Relaxed point defects in Sc2O3 (R-3c)

Each is one defect in a periodic cell, named by the atoms that it adds and removes. Nearby atoms may have rearranged, and its site needn't be the most stable one. Unless it was free, the lattice is the bulk crystal's, which may come from another functional.

One interstitial C atom (CO48Sc32), relaxed in r2SCAN with the lattice free:
81
Lattice="10.7101 0.0583 0.0099 5.3047 -9.2664 0.0591 5.3295 -3.0141 -9.4176" pbc="T T T"
Sc 16.061 -9.22 -9.062
Sc 10.668 -9.149 -9.11
Sc 8.013 -4.538 -9.093
Sc 13.181 -4.782 -9.038
O 14.162 -3.03 -8.361
O 17.12 -10.751 -8.193
O 11.761 -10.647 -8.182
O 8.798 -9.437 -8.209
O 14.193 -9.356 -8.177
O 11.495 -7.452 -8.231
O 16.835 -7.51 -8.186
O 9.056 -6.133 -8.231
O 14.423 -6.141 -8.159
O 11.383 -4.716 -8.198
O 8.821 -2.841 -8.23
O 6.228 -4.865 -8.147
Sc 5.424 -3.061 -7.489
Sc 8.008 -7.675 -7.359
Sc 10.691 -2.975 -7.354
Sc 13.35 -7.689 -7.32
Sc 13.336 -10.741 -6.676
Sc 18.668 -10.663 -6.676
Sc 10.664 -6.109 -6.711
Sc 16.032 -6.104 -6.655
O 9.852 -10.923 -5.89
O 9.592 -7.681 -5.872
O 12.537 -6.257 -5.861
O 9.891 -4.39 -5.851
O 15.243 -4.37 -5.898
O 6.973 -3.033 -5.912
O 12.315 -2.985 -5.909
O 15.208 -10.882 -5.791
O 12.554 -9.032 -5.818
O 17.887 -9.021 -5.819
O 14.949 -7.658 -5.799
O 7.212 -6.308 -5.833
Sc 10.662 -9.222 -5.009
Sc 8.013 -4.568 -5.017
Sc 13.366 -4.537 -5.033
Sc 16.016 -9.187 -4.899
Sc 5.313 -3.03 -4.447
Sc 8.002 -7.669 -4.339
Sc 13.338 -7.629 -4.329
Sc 10.689 -3.006 -4.349
O 14.168 -5.894 -3.566
O 3.445 -3.198 -3.56
O 6.153 -1.338 -3.567
O 9.05 -9.246 -3.507
O 6.136 -7.823 -3.488
O 11.456 -7.836 -3.498
O 8.821 -5.957 -3.509
O 11.762 -4.561 -3.518
O 6.445 -4.517 -3.543
O 8.848 -3.156 -3.46
O 11.449 -1.299 -3.466
O 14.387 -9.154 -3.375
Sc 5.344 -6.069 -2.725
Sc 2.629 -1.504 -2.677
Sc 7.966 -1.453 -2.669
Sc 10.704 -6.119 -2.645
Sc 10.619 -9.231 -1.992
Sc 8.04 -4.602 -2.015
Sc 13.359 -4.575 -2.031
Sc 16 -9.009 -1.855
O 15.213 -7.167 -1.281
O 6.963 -6.129 -1.158
O 12.303 -6.146 -1.183
O 4.528 -4.684 -1.208
O 7.194 -2.922 -1.16
O 12.566 -2.863 -1.159
O 4.254 -1.52 -1.189
O 12.453 -9.47 -1.109
O 7.225 -9.38 -1.11
O 9.881 -7.516 -1.14
O 9.907 -4.746 -1.134
O 9.587 -1.456 -0.852
Sc 13.426 -7.764 -0.361
Sc 8.015 -7.674 -0.258
Sc 5.263 -3.074 -0.33
Sc 10.768 -3.123 -0.208
C 9.742 -0.135 -0.064
